Relaxed structures: amorphous SiO2/HfO2 with an oxide layer of 75% Bi and 25% B

Each slab has the added oxide between SiO2 below and HfO2 above. Learned potentials melted, quenched and relaxed it. DFT then relaxed only its middle, for up to 12 steps.

A slab (B2Bi6Hf24O108Si24), relaxed in r2SCAN:
164
Lattice="10.5 0 0 0 10.5 0 0 0 30" pbc="T T F"
O 8.34 2.939 5.456
O 9.342 5.638 5.695
O 2.795 9.296 5.886
O 4.373 0.968 6.044
O 0.24 7.899 6.019
O 0.444 3.66 6.054
Si 9.357 4.074 6.142
O 2.63 5.498 6.16
O 7.881 7.636 6.416
O 5.598 9.187 6.466
O 5.832 3.13 6.584
Si 9.432 7.019 6.563
Si 4.148 9.952 6.591
O 2.979 3.093 6.661
Si 1.805 4.212 6.786
O 5.072 6.774 6.753
Si 1.552 8.604 6.759
Si 4.413 2.364 6.892
Si 7.42 2.819 6.864
Si 6.339 7.835 7.03
Si 3.541 6.37 7.208
O 8.438 3.956 7.54
O 2.469 7.542 7.623
O 0.802 9.751 7.622
O 7.462 1.465 7.797
O 9.897 6.681 8.103
O 1.189 4.68 8.242
O 3.784 10.035 8.184
O 4.423 2.023 8.48
O 3.766 5.393 8.483
O 6.7 7.83 8.608
O 9.77 1.144 8.848
Si 0.62 0.262 8.862
O 1.883 1.278 8.862
Si 3.447 0.871 9.045
Si 0.252 5.694 9.104
Si 8.202 1.289 9.252
O 7.834 5.853 9.837
O 7.667 2.581 10.048
O 9.951 4.581 10.028
Si 4.447 5.315 10.027
Si 6.866 7.111 9.999
O 0.512 9.808 10.127
O 7.729 0.019 10.151
O 0.792 6.761 10.22
O 5.385 3.993 10.416
O 5.388 6.591 10.356
O 3.651 0.682 10.633
Si 8.77 5.192 10.962
O 7.681 8.047 11.019
Si 6.69 3.285 11.126
O 3.271 5.491 11.127
Si 7.288 9.577 11.405
O 5.668 9.41 11.495
Si 0.369 9.919 11.722
O 7.755 4.309 11.831
Si 0.304 7.029 11.761
Si 2.968 0.658 12.116
O 9.551 6.053 12.087
O 10.087 0.733 12.204
O 10.257 8.497 12.151
O 1.87 9.971 12.264
O 6.435 2.295 12.388
O 2.312 2.09 12.49
Si 3.103 6.251 12.572
O 3.958 7.674 12.645
O 1.535 6.693 12.732
Bi 0.185 2.642 12.796
Si 4.817 9.069 12.831
O 7.875 9.951 12.859
O 4.046 10.49 13.129
O 3.34 5.185 13.761
Si 7.075 2.506 13.917
O 8.695 2.536 14.169
O 5.657 8.928 14.199
O 6.387 3.883 14.388
Hf 7.334 10.042 14.75
O 6.458 1.281 14.792
O 0.831 2.462 14.845
Bi 3.264 3.428 14.979
B 6.14 4.752 15.407
Bi 3.341 8.633 15.581
O 7.021 5.671 15.839
O 4.858 4.665 15.929
O 8.911 0.326 15.991
Hf 9.826 2.202 16.102
O 7.46 8.69 16.292
O 3.176 10.412 16.473
O 2.317 4.488 16.571
O 2.296 7.145 16.738
Bi 0.343 5.868 16.844
O 4.865 7.57 16.774
O 9.769 3.946 17.053
Hf 3.74 5.849 17.273
Hf 6.765 7.003 17.292
O 0.587 9.322 17.272
Hf 9.181 9.287 17.412
O 0.48 1.723 17.691
O 8.891 7.147 17.854
Hf 1.945 0.263 18.054
O 5.575 5.529 18.204
O 3.181 1.767 18.599
O 8.538 2.49 18.886
O 0.528 5.343 18.901
O 3.378 9.287 19.03
Hf 10.375 3.314 19.128
O 8.473 9.833 19.105
O 3.323 5.949 19.213
O 6.737 7.337 19.465
O 1.133 10.381 19.887
Bi 8.709 6.532 20.016
Bi 5.232 9.588 20.019
O 5.696 2.194 20.084
O 1.682 3.428 20.197
Hf 5.314 5.881 20.152
Hf 3.675 2.361 20.332
B 8.981 9.786 20.405
Hf 7.548 2.819 20.514
O 6.878 4.723 20.47
Hf 2.027 5.417 20.575
O 1.325 7.286 20.681
Hf 2.195 9.024 20.685
O 9.455 3.939 20.843
O 9.27 8.439 20.84
O 9.121 0.469 21.043
O 4.031 4.376 21.015
O 4.388 7.771 20.98
O 3.89 0.434 21.056
O 8.008 2.427 22.647
O 8.009 5.926 22.647
O 8.008 9.428 22.648
O 2.757 2.427 22.657
O 2.758 5.926 22.658
O 2.757 9.428 22.658
O 0.035 2.424 22.847
O 0.036 5.924 22.845
O 0.034 9.422 22.849
O 5.283 2.422 22.852
O 5.283 5.921 22.851
O 5.282 9.422 22.852
Hf 4.17 0.673 23.144
Hf 9.422 0.673 23.132
Hf 4.17 4.172 23.144
Hf 9.422 4.173 23.132
Hf 4.171 7.672 23.142
Hf 9.422 7.672 23.132
Hf 1.504 2.422 24.24
Hf 6.759 2.421 24.234
Hf 1.504 5.922 24.239
Hf 6.758 5.921 24.233
Hf 1.505 9.421 24.24
Hf 6.759 9.421 24.234
O 2.799 0.676 24.616
O 8.052 0.675 24.604
O 2.799 4.173 24.615
O 8.051 4.174 24.602
O 2.799 7.675 24.614
O 8.051 7.674 24.602
O 0.358 0.672 24.66
O 5.612 0.671 24.665
O 0.357 4.174 24.661
O 5.612 4.172 24.665
O 0.357 7.671 24.662
O 5.611 7.671 24.665

A slab (B2Bi6Hf24O108Si24), relaxed in r2SCAN:
164
Lattice="10.5 0 0 0 10.5 0 0 0 29" pbc="T T F"
O 6.88 1.986 5.064
O 9.453 3.037 5.053
O 0.9 5.006 5.157
O 8.8 5.603 5.278
O 7.811 8.13 5.299
O 8.746 0.333 5.437
O 3.539 5.602 5.455
Si 8.409 1.913 5.64
O 6.226 5.941 5.557
O 4.389 0.881 5.716
Si 9.922 4.499 5.674
O 1.839 7.519 5.668
O 4.967 3.49 5.763
Si 2.026 5.938 5.921
Si 7.684 6.596 5.9
Si 5.539 1.998 5.987
O 10.185 8.838 5.986
Si 8.664 9.329 6.047
O 2.057 10.131 5.968
Si 4.941 5.082 6.074
Si 1.22 8.806 6.41
Si 3.386 0.126 6.758
O 8.416 2.32 7.211
O 10.035 4.465 7.302
O 3.985 9.291 7.444
O 5.978 1.661 7.532
O 1.813 5.718 7.522
O 7.998 6.759 7.515
O 8.048 9.364 7.567
O 4.933 5.23 7.677
O 3.024 1.074 8.001
O 1.264 8.725 8.032
O 1.68 3.224 8.1
Si 0.859 4.606 8.216
O 5.887 7.891 8.226
Si 7.259 2.281 8.326
Si 7.469 8.053 8.367
Si 4.512 8.521 8.745
Si 1.8 1.798 8.815
O 6.807 3.735 8.829
O 0.367 1.053 9.056
Si 5.58 4.747 9.084
O 3.299 7.567 9.278
O 8.078 1.551 9.526
Si 1.786 8.221 9.454
O 4.35 3.986 9.843
O 0.666 4.814 9.788
O 7.849 7.978 9.907
O 4.979 9.472 9.967
O 6.217 5.867 10.081
O 0.647 7.325 10.133
Si 9.544 1.126 10.16
O 2.034 9.572 10.315
O 2.384 2.24 10.437
O 4.947 1.511 10.526
O 8.915 5.752 10.517
Si 7.562 6.591 10.734
Si 4.016 2.782 10.844
Si 0.012 5.944 10.758
O 10.174 2.398 11.034
Si 5.055 0.017 11.187
O 9.236 10.471 11.198
Si 1.094 2.164 11.765
Si 2.212 9.885 11.899
O 6.345 10.288 12.087
O 1.288 0.652 12.245
O 3.766 10.279 12.15
O 0.336 5.929 12.308
O 7.268 6.935 12.261
O 4.135 3.233 12.364
O 1.799 8.641 12.786
O 1.49 3.161 12.851
Bi 7.848 0.883 13.042
Bi 5.312 7.229 12.988
O 6.512 2.64 13.348
Bi 10.349 8.198 13.426
Si 5.22 3.555 13.589
O 5.346 5.196 13.655
Bi 1.474 4.959 14.039
O 3.436 7.119 14.731
O 6.167 7.865 14.775
O 7.485 9.967 14.759
O 10.26 4.277 14.94
O 1.036 7.165 14.853
O 10.279 9.682 14.863
O 4.492 3.283 15.042
B 7.088 8.735 15.24
B 2.267 7.68 15.27
O 9.008 1.568 15.863
Bi 4.385 5.741 16.076
O 2.411 4.966 16.186
O 2.354 8.546 16.3
Hf 9.274 3.453 16.378
O 7.784 8.441 16.419
Hf 9.168 10.19 16.361
O 7.73 4.673 16.578
Bi 4.269 1.916 16.665
O 3.012 3.064 17.849
O 0.227 3.622 17.816
O 0.257 9.658 17.812
O 5.505 3.09 17.961
O 3.319 6.525 17.956
O 5.494 9.817 17.969
O 0.667 6.551 18.131
Hf 1.952 4.784 18.164
O 6.092 6.531 18.204
Hf 1.802 8.224 18.179
O 8.25 10.242 18.321
O 8.293 2.82 18.413
Hf 7.032 4.449 18.4
Hf 6.938 8.507 18.351
O 3.297 1.143 19.407
O 8.582 8.036 19.492
O 3.281 8.501 19.503
Hf 9.813 3.166 19.602
O 8.581 5.044 19.576
Hf 4.562 6.517 19.619
Hf 9.77 9.926 19.567
Hf 4.297 2.893 19.684
O 3.29 4.769 19.748
Hf 9.885 6.534 19.718
Hf 4.543 10.162 19.687
O 0.025 1.293 20.004
O 0.608 4.771 20.122
O 5.777 4.752 20.111
O 0.585 8.332 20.099
O 5.819 8.296 20.141
O 5.71 1.353 20.209
O 4.59 3.048 21.784
O 9.839 3.043 21.775
O 4.59 6.548 21.782
O 9.838 6.547 21.775
O 9.84 10.048 21.779
O 4.591 10.051 21.783
O 1.87 3.05 21.971
O 7.119 3.051 21.977
O 1.869 6.548 21.975
O 7.119 6.552 21.982
O 1.871 10.047 21.974
O 7.12 10.053 21.977
Hf 0.755 1.298 22.256
Hf 6.005 1.301 22.266
Hf 0.757 4.797 22.257
Hf 6.007 4.801 22.267
Hf 0.757 8.298 22.259
Hf 6.008 8.302 22.265
Hf 3.341 3.048 23.366
Hf 8.595 3.048 23.364
Hf 3.344 6.547 23.367
Hf 8.597 6.548 23.367
Hf 3.343 10.048 23.366
Hf 8.594 10.05 23.366
O 4.641 1.298 23.743
O 9.893 1.299 23.735
O 4.641 4.799 23.742
O 9.893 4.796 23.732
O 4.641 8.298 23.739
O 9.893 8.293 23.735
O 2.198 1.3 23.782
O 7.449 1.302 23.791
O 2.198 4.798 23.788
O 7.452 4.799 23.793
O 2.199 8.299 23.789
O 7.451 8.304 23.793

A slab (B2Bi6Hf24O108Si24), relaxed in r2SCAN:
164
Lattice="10.5 0 0 0 10.5 0 0 0 30" pbc="T T F"
O 8.882 0.385 5.288
O 0.942 1.291 5.381
O 3.593 0.827 5.515
O 0.524 9.231 5.51
O 6.196 0.616 5.6
O 0.556 6.672 5.742
Si 10.387 0.167 5.867
O 2.601 3.229 6.023
Si 7.65 1.052 6.133
Si 2.325 1.642 6.124
O 7.774 2.646 6.081
O 9.667 4.363 6.239
O 2.803 8.039 6.247
O 5.389 7.23 6.43
Si 1.197 8.036 6.363
Si 4.857 0.524 6.498
O 7.023 5.058 6.503
O 4.294 5.002 6.834
Si 0.125 5.529 6.808
Si 8.195 3.984 6.86
Si 5.708 5.776 7.091
Si 4.173 8.086 7.107
Si 2.924 4.26 7.238
O 4.696 9.592 7.2
O 10.269 0.291 7.478
O 1.544 5.079 7.468
O 7.701 0.554 7.685
O 2.305 1.253 7.727
O 4.858 1.587 7.756
O 9.619 6.216 7.902
O 0.794 8.129 7.96
O 8.791 8.791 8.382
Si 8.999 10.402 8.388
O 8.339 3.732 8.456
Si 3.509 1.893 8.634
O 3.242 3.494 8.643
O 3.883 7.493 8.601
Si 9.894 7.629 8.639
O 5.988 5.991 8.679
Si 5.062 6.972 9.624
O 9.164 0.48 9.86
Si 8.668 4.026 10.011
O 3.654 1.249 10.096
O 9.98 7.282 10.238
O 5.937 8.206 10.182
O 10.243 4.193 10.36
O 8.015 5.477 10.426
O 1.512 2.443 10.94
O 8.123 2.764 10.888
O 4.327 6.284 10.884
O 1.697 10.281 11.086
Si 2.443 1.179 11.207
Si 8.438 1.164 11.152
Si 8.864 6.611 11.223
O 2.03 5.027 11.282
O 6.984 0.509 11.418
Si 0.919 3.86 11.436
Bi 5.345 9.717 11.512
Si 3.502 5.324 11.89
O 8.146 7.931 11.861
O 4.313 3.957 12.087
O 9.518 0.925 12.321
Bi 0.176 9.631 12.442
O 9.293 5.833 12.594
O 3.21 1.238 12.653
O 0.481 3.72 12.984
Bi 5.717 2.931 13.201
O 6.933 4.623 13.34
O 3.275 6.132 13.303
O 6.259 8.908 13.307
Si 7.754 8.319 13.402
Si 8.192 5.49 13.762
O 3.834 9.501 13.777
Si 2.86 0.273 13.967
O 8.799 9.347 14.042
O 1.28 10.466 14.042
O 7.666 6.95 14.308
B 2.474 6.476 14.356
O 1.494 7.393 14.401
O 4.536 3.309 14.91
Hf 0.178 3.506 14.92
O 9.004 4.834 15.004
B 3.405 2.605 15.114
O 3.363 1.233 15.174
Bi 4.884 8.275 15.175
O 9.781 1.913 15.315
O 2.227 3.31 15.375
O 6.964 1.041 15.49
O 2.8 5.999 15.657
Bi 8.916 0.136 15.866
O 3.159 8.773 16.297
O 10.019 7.473 16.497
Hf 1.469 7.613 16.534
O 0.362 4.591 16.67
O 5.641 9.626 16.663
Si 6.247 0.631 16.903
Hf 9.098 5.806 16.942
Hf 2.465 4.554 17.11
O 5.092 1.458 17.688
O 7.562 7.072 17.747
O 7.643 4.45 17.783
O 7.562 0.559 17.875
O 4.436 4.293 17.901
O 4.745 7.165 17.933
O 2.125 2.701 18.029
O 1.47 9.077 18.041
O 1.767 6.195 18.065
Hf 6.021 5.727 18.222
Bi 3.875 9.043 18.34
Hf 3.979 2.512 18.93
O 9.558 2.371 18.954
O 9.551 5.855 18.956
O 9.428 9.391 19.026
Hf 8.558 3.99 19.631
Hf 8.397 7.766 19.59
Hf 8.509 0.661 19.668
O 2.829 0.971 19.798
Hf 1.028 2.419 19.844
O 2.679 4.119 19.933
Hf 0.876 9.292 19.918
O 6.853 5.845 20
Hf 1.03 5.965 19.957
O 2.552 7.782 20.007
O 7.173 2.443 20.094
O 7.094 9.343 20.097
O 0.119 0.655 20.356
O 0.098 4.157 20.384
O 10.432 7.598 20.452
O 4.576 2.498 20.986
O 4.502 5.965 21.23
O 4.51 9.459 21.195
O 7.979 7.557 21.649
O 7.981 0.66 21.685
O 8.009 4.258 21.651
Hf 3.52 0.678 21.765
O 2.058 2.419 21.788
Hf 3.538 4.253 21.786
O 2.049 5.923 21.786
Hf 3.558 7.711 21.782
O 2.033 9.554 21.77
Hf 6.462 2.449 22.047
Hf 6.461 5.952 22.047
Hf 6.461 9.45 22.05
O 5.571 0.699 22.672
O 10.046 2.44 22.703
O 5.573 4.2 22.665
O 10.046 5.945 22.706
O 5.571 7.699 22.674
O 10.045 9.443 22.715
Hf 8.983 0.697 23.42
Hf 8.985 4.198 23.407
Hf 8.983 7.698 23.416
O 2.624 0.696 23.593
Hf 1.297 2.445 23.64
O 2.626 4.199 23.592
Hf 1.298 5.946 23.642
O 2.628 7.698 23.603
Hf 1.298 9.443 23.645
O 7.769 2.447 23.766
O 7.767 5.942 23.762
O 7.767 9.444 23.773
O 0.258 0.698 24.489
O 0.258 4.193 24.48
O 0.257 7.692 24.487

A slab (B2Bi6Hf24O108Si24), relaxed in r2SCAN:
164
Lattice="10.5 0 0 0 10.5 0 0 0 29" pbc="T T F"
O 8.595 2.858 5.025
O 0.786 3.398 5.201
O 10.207 0.818 5.289
O 5.875 2.416 5.346
O 2.65 5.409 5.363
O 3.262 2.797 5.5
Si 10.053 2.413 5.627
O 3.583 8.041 5.573
O 1.741 9.798 5.565
O 4.184 0.282 5.785
Si 7.246 3.088 5.926
Si 2.167 3.931 5.904
Si 4.482 1.883 6.03
O 9.866 8.601 5.983
O 5.073 6.066 6.137
Si 0.245 10.005 6.099
O 7.181 4.684 6.209
Si 3.532 6.531 6.177
O 7.477 7.368 6.175
Si 3.209 9.513 6.161
Si 6.567 6.095 6.712
Si 8.673 8.107 7.007
O 10.048 2.59 7.237
O 7.49 2.323 7.335
O 2.063 4.099 7.539
O 4.572 2.184 7.62
O 2.935 6.519 7.698
O 0.291 10.341 7.69
O 3.147 9.309 7.763
O 8.343 9.506 7.802
Si 8.811 2.454 8.257
O 6.499 6.269 8.333
O 8.938 7.068 8.276
Si 2.335 5.307 8.61
Si 9.527 10.202 8.699
Si 4.395 1.738 9.122
O 8.972 1.13 9.172
O 4.746 0.148 9.292
O 8.871 3.686 9.289
Si 7.666 6.807 9.317
Si 3.582 9.502 9.288
O 1.077 5.822 9.445
O 2.821 1.959 9.525
O 3.507 4.848 9.66
O 4.178 8.118 9.815
O 9.777 9.334 10.056
O 5.33 2.466 10.214
O 6.831 7.94 10.153
O 2.388 10.039 10.271
O 8.233 5.87 10.463
Si 8.882 4.421 10.737
Si 2.389 1.083 10.828
Si 5.35 7.802 10.896
Si 0.912 5.88 11.067
Si 3.805 5.189 11.229
O 10.351 4.7 11.393
O 4.974 6.304 11.402
O 0.375 7.339 11.448
O 1.023 1.591 11.505
Si 10.116 8.739 11.545
Si 4.826 2.397 11.789
O 7.959 3.663 11.786
O 2.345 5.655 11.798
O 3.595 1.321 11.899
Bi 6.933 10.335 11.929
O 5.376 8.919 12.047
O 4.311 3.905 12.092
O 8.754 8.552 12.428
O 0.491 9.792 12.382
O 6.01 1.751 12.668
Si 0.294 0.857 12.779
O 9.24 1.316 12.862
Bi 7.963 2.857 13.657
O 7.314 9.993 13.93
Si 8.36 8.752 14.081
O 1.012 1.064 14.223
O 7.714 7.395 14.615
O 9.694 3.622 14.725
O 3.8 2.631 14.825
B 3.573 3.978 14.912
O 9.661 9.215 14.951
O 2.377 4.581 15.131
O 4.765 4.663 15.205
O 2.218 8.615 15.518
Bi 2.613 0.189 15.572
O 0.188 6.393 15.673
Bi 9.808 1.202 15.89
Hf 0.525 4.396 15.907
O 6.398 1.289 16.155
Hf 0.409 8.236 16.299
Hf 5.162 2.826 16.399
Bi 8.035 6.273 16.411
Bi 4.112 6.503 16.461
O 0.829 10.481 16.845
O 0.78 2.479 16.881
O 6.533 4.029 17.185
O 6.059 6.915 17.218
O 5.929 9.677 17.231
B 6.236 0.478 17.267
O 3.91 1.628 17.406
O 8.993 7.945 17.358
O 10.164 4.726 17.674
O 4.102 4.787 17.899
O 9.214 1.146 18.017
O 3.856 8.081 18.155
O 0.874 8.223 18.338
O 6.298 1.154 18.534
Hf 0.802 1.325 18.745
Hf 5.894 8.387 18.81
O 7.803 5.876 18.887
Hf 6.184 4.706 18.999
O 2.359 0.012 19.221
Hf 4.041 1.187 19.336
Hf 9.423 8.3 19.309
O 2.281 2.662 19.362
Hf 9.318 4.659 19.403
O 7.62 9.299 19.397
Hf 2.511 8.277 19.501
Hf 8.083 1.302 19.559
O 7.638 3.289 19.606
Hf 3.059 4.5 19.588
O 2.316 6.291 19.688
O 10.182 2.742 19.897
O 4.849 3.165 19.891
O 5.318 6.43 19.897
O 4.88 9.863 19.919
O 10.23 10.117 19.903
O 10.095 6.473 19.995
O 3.709 1.206 21.544
O 8.959 1.212 21.538
O 3.705 4.71 21.541
O 8.954 4.712 21.539
O 3.707 8.21 21.544
O 8.957 8.204 21.541
O 0.984 1.205 21.74
O 6.236 1.206 21.73
O 0.982 4.707 21.744
O 6.232 4.707 21.732
O 0.984 8.2 21.742
O 6.234 8.207 21.732
Hf 5.119 2.956 22.022
Hf 10.37 2.956 22.025
Hf 5.118 6.456 22.021
Hf 10.368 6.453 22.031
Hf 5.118 9.957 22.026
Hf 10.371 9.954 22.024
Hf 2.455 1.204 23.129
Hf 7.706 1.206 23.121
Hf 2.456 4.704 23.13
Hf 7.702 4.706 23.122
Hf 2.456 8.203 23.131
Hf 7.703 8.205 23.123
O 3.749 2.955 23.495
O 6.555 2.956 23.548
O 8.997 2.958 23.494
O 3.752 6.456 23.498
O 6.556 6.457 23.547
O 8.997 6.455 23.503
O 3.749 9.958 23.501
O 6.557 9.957 23.549
O 8.997 9.959 23.491
O 1.307 2.955 23.556
O 1.309 6.454 23.562
O 1.307 9.952 23.554

A slab (B2Bi6Hf24O108Si24), relaxed in r2SCAN:
164
Lattice="10.5 0 0 0 10.5 0 0 0 29" pbc="T T F"
O 2.804 2.815 5.14
O 8.186 3.61 5.121
O 5.684 2.677 5.288
O 4.209 0.537 5.351
O 9.304 6.249 5.378
O 7.726 0.898 5.505
O 0.268 4.088 5.461
O 0.856 7.983 5.563
Si 4.201 2.12 5.713
Si 7.235 2.443 5.796
Si 9.264 4.665 5.795
O 8.827 8.846 5.804
O 6.186 9.282 5.784
O 3.549 8.567 5.871
Si 1.425 3.113 6.032
Si 9.853 7.605 6.114
Si 4.667 9.713 6.172
Si 7.643 9.903 6.197
O 0.707 1.694 6.426
Si 2.077 8.446 6.546
O 1.689 9.894 7.151
O 4.124 2.274 7.319
O 8.797 4.752 7.349
O 7.365 2.613 7.418
O 1.978 3.761 7.417
Si 0.971 0.713 7.708
O 10.065 7.369 7.74
O 2.145 7.383 7.779
O 4.688 10.034 7.76
O 7.71 10.076 7.808
Si 2.926 2.761 8.286
Si 7.881 3.848 8.336
O 10.11 0.345 8.471
O 6.488 4.652 8.599
O 1.993 1.491 8.716
Si 0.854 7.152 8.744
Si 8.706 10.271 9.069
O 0.943 5.708 9.408
Si 4.655 9.6 9.359
O 3.4 3.483 9.634
O 3.809 8.235 9.551
O 8.615 3.723 9.79
Si 6.083 5.461 9.913
O 4.506 5.779 9.944
O 0.845 8.341 9.855
O 8.034 0.907 9.994
O 6.869 6.875 9.971
O 8.916 8.934 10.01
O 6.118 9.329 10.096
O 3.923 0.132 10.388
Si 3.892 7.085 10.685
Si 1.115 5.846 11.016
Si 10.137 8.329 10.963
O 5.734 1.732 11.136
Si 6.492 8.039 11.054
Si 2.924 3.605 11.163
O 6.605 4.61 11.215
Si 8.092 3.918 11.341
Si 7.259 1.204 11.376
O 1.428 4.293 11.416
O 2.472 6.718 11.373
O 10.321 6.736 11.476
Si 4.324 1.089 11.636
O 5.034 7.592 11.749
O 3.035 2.1 11.79
O 8.033 2.469 12.037
O 3.823 4.438 12.21
O 7.576 7.896 12.263
O 10.227 9.217 12.284
O 7.29 0.015 12.425
O 8.873 4.774 12.465
O 4.573 0.555 13.152
Bi 7.565 6.017 13.616
Bi 8.647 9.562 13.641
O 9.959 0.79 13.94
Hf 3.026 3.984 13.964
O 1.26 3.246 14.113
O 9.23 6.85 14.549
Si 4.405 1.107 14.706
O 4.393 2.783 14.709
Bi 9.865 2.761 14.703
O 3.451 5.512 15.044
O 2.947 0.59 15.139
Bi 1.077 10.298 15.323
Bi 3.392 7.544 15.514
B 10.084 6.513 15.593
O 5.529 0.755 15.771
O 7.176 5.086 15.802
O 5.345 7.884 15.877
O 10.399 5.214 15.95
O 0.378 1.563 16.239
O 0.142 7.59 16.266
Bi 5.098 4.115 16.854
B 7.37 5.793 16.925
O 3.497 6.951 17.55
O 3.874 2.433 17.615
O 6.481 2.761 17.615
O 8.565 6.032 17.602
O 1.346 9.889 17.625
O 6.287 6.178 17.724
O 6.645 9.716 17.711
Hf 5.429 0.917 17.834
O 9.166 2.832 17.819
O 4.084 9.796 17.8
Hf 10.277 4.605 17.931
O 9.39 9.936 17.946
Hf 5.364 8.153 17.954
Hf 0.132 8.236 18.206
Hf 0.048 1.228 18.254
O 1.181 3.262 18.364
O 0.898 6.166 18.532
Hf 2.867 2.731 19.32
Hf 7.767 2.829 19.337
Hf 7.914 9.78 19.325
Hf 2.769 9.903 19.31
O 6.787 1.034 19.438
Hf 2.706 6.509 19.357
Hf 7.656 6.175 19.512
O 6.753 8.012 19.522
O 1.585 1.064 19.551
O 3.586 4.644 19.631
O 1.573 8.284 19.613
O 6.689 4.489 19.714
O 9.288 8.021 19.738
O 4.129 1.057 19.78
O 9.287 4.673 19.767
O 4.105 8.062 19.785
O 9.279 1.164 19.852
O 2.902 2.84 21.465
O 8.153 2.849 21.468
O 2.907 6.346 21.464
O 8.155 6.345 21.47
O 8.157 9.845 21.469
O 2.905 9.852 21.469
O 0.181 2.846 21.665
O 5.431 2.844 21.662
O 0.183 6.344 21.659
O 5.433 6.346 21.666
O 0.183 9.845 21.667
O 5.435 9.846 21.66
Hf 4.32 4.595 21.948
Hf 4.316 1.094 21.953
Hf 9.569 1.095 21.953
Hf 9.567 4.595 21.953
Hf 4.321 8.097 21.95
Hf 9.569 8.094 21.953
Hf 1.655 6.343 23.048
Hf 1.654 2.844 23.052
Hf 6.902 2.844 23.053
Hf 6.905 6.344 23.056
Hf 1.655 9.845 23.054
Hf 6.904 9.845 23.052
O 2.948 1.097 23.428
O 8.196 1.097 23.424
O 2.949 4.594 23.419
O 8.198 4.597 23.428
O 2.949 8.097 23.42
O 8.199 8.095 23.426
O 0.506 1.096 23.48
O 5.755 1.094 23.479
O 0.508 4.598 23.478
O 5.757 4.595 23.477
O 0.508 8.092 23.479
O 5.758 8.098 23.481

A slab (B2Bi6Hf24O108Si24), relaxed in r2SCAN:
164
Lattice="10.5 0 0 0 10.5 0 0 0 29" pbc="T T F"
O 7.322 1.73 5.086
O 6.641 9.567 5.166
O 9.236 10.458 5.195
O 0.609 8.67 5.311
O 7.77 4.581 5.404
O 7.495 7.1 5.352
Si 7.697 0.242 5.638
O 1.306 0.767 5.555
O 10.034 6.24 5.617
O 2.22 6.694 5.811
O 4.83 7.526 5.754
Si 0.179 10.134 5.849
Si 6.352 8.117 5.898
O 3.028 2.708 6.025
Si 7.357 3.101 5.993
Si 8.454 5.959 5.994
O 4.219 4.967 6.114
Si 0.727 7.261 6.112
Si 3.73 6.478 6.378
O 5.844 3.1 6.61
Si 1.938 1.7 6.727
Si 4.263 3.494 6.781
O 8.655 2.882 6.921
O 7.672 0.173 7.272
O 0.671 2.4 7.527
O 6.643 8.289 7.481
O 0.143 10.117 7.48
O 8.443 6.073 7.627
O 0.541 7.594 7.712
O 2.887 0.908 7.813
O 3.634 6.554 7.976
Si 9.725 2.888 8.109
Si 7.491 9.409 8.281
O 3.903 3.24 8.373
Si 0.024 8.908 8.56
O 10.012 4.357 8.743
O 8.901 8.816 8.807
Si 3.48 1.793 9.046
Si 9.032 5.567 9.03
O 9.137 1.959 9.281
O 4.35 8.925 9.334
Si 3.788 7.391 9.383
O 6.761 9.906 9.624
O 4.754 1.03 9.665
O 0.761 9.327 9.878
O 7.815 5.052 9.983
O 9.942 6.536 9.965
O 2.358 7.489 10.13
O 2.377 1.953 10.24
Si 5.218 10.043 10.161
O 4.874 6.586 10.311
Bi 8.661 1.134 11.102
Si 1.621 8.613 11.154
Si 1.704 1.103 11.454
O 0.126 1.232 11.605
Si 7.769 4.877 11.587
Si 10.211 6.56 11.556
O 2.264 10.083 11.566
O 5.306 9.997 11.749
Si 5.065 6.177 11.857
O 0.14 8.084 11.899
O 8.21 3.334 12.005
O 6.213 5.021 11.997
O 0.967 5.71 12.206
O 8.83 5.965 12.229
O 3.638 5.46 12.314
O 2.535 7.893 12.509
O 2.3 1.754 12.845
Si 2.351 6.325 12.844
O 5.46 7.283 12.926
B 8.022 2.896 13.403
O 8.075 1.558 13.527
Bi 4.183 3.203 13.594
Bi 4.616 9.075 13.633
B 2.547 1.078 14.033
O 7.782 3.891 14.265
O 3.803 1.286 14.53
O 2.368 6.302 14.465
O 1.664 0.276 14.65
O 2.377 3.744 14.671
Bi 10.102 7.31 14.909
O 6.314 8.953 15.113
O 5.369 3.201 15.309
Si 2.041 5.09 15.542
Bi 7.578 0.226 15.656
O 0.897 8.661 15.778
O 3.549 9.171 15.879
Si 2.043 9.749 15.898
O 0.513 5.559 15.983
O 8.424 6.048 16.029
O 8.778 8.788 16.027
Hf 6.975 4.15 16.112
O 5.829 5.866 16.346
O 7.946 2.337 16.586
Hf 6.923 7.547 16.57
O 2.997 4.941 16.828
Bi 3.856 2.358 17.03
O 2.139 0.027 17.354
O 4.998 0.629 17.665
O 5.372 3.775 17.736
Hf 9.572 5.742 17.814
O 5.36 7.848 17.752
O 10.101 0.566 17.885
O 0.041 3.866 17.884
O 0.167 7.484 17.919
Hf 4.363 5.994 17.982
O 2.951 7.471 17.99
O 7.52 10.128 17.954
Hf 9.292 9.051 18.13
Hf 3.909 9.275 18.091
Hf 9.176 2.361 18.197
O 7.957 4.435 18.167
O 8.138 7.372 18.243
O 2.38 2.255 18.955
Hf 1.216 0.508 19.278
Hf 6.237 0.566 19.346
O 2.55 5.537 19.43
Hf 1.521 7.379 19.424
O 7.692 2.115 19.469
Hf 6.41 3.841 19.461
Hf 1.363 3.939 19.464
O 2.393 9.329 19.561
O 5.286 5.54 19.715
O 10.447 5.693 19.775
O 10.329 9.298 19.829
O 5.078 9.514 19.788
O 5.181 2.248 19.879
O 10.48 2.221 19.895
O 1.117 0.48 21.508
O 6.366 0.48 21.497
O 1.115 3.978 21.504
O 6.364 3.983 21.497
O 1.117 7.484 21.503
O 6.365 7.48 21.495
O 3.838 0.484 21.69
O 9.091 0.481 21.697
O 3.834 3.981 21.689
O 9.089 3.982 21.697
O 3.839 7.482 21.697
O 9.087 7.484 21.692
Hf 4.954 2.233 21.977
Hf 10.206 2.232 21.989
Hf 4.952 5.731 21.979
Hf 10.202 5.734 21.983
Hf 4.955 9.233 21.977
Hf 10.207 9.231 21.988
Hf 2.373 0.481 23.088
Hf 7.618 0.48 23.083
Hf 2.368 3.98 23.087
Hf 7.615 3.981 23.084
Hf 2.368 7.481 23.088
Hf 7.615 7.481 23.082
O 1.074 2.232 23.465
O 3.518 2.231 23.506
O 6.322 2.234 23.45
O 8.763 2.231 23.51
O 1.071 5.735 23.455
O 3.513 5.727 23.508
O 6.318 5.732 23.454
O 8.761 5.734 23.506
O 1.076 9.23 23.463
O 3.519 9.234 23.506
O 6.323 9.232 23.451
O 8.764 9.229 23.51
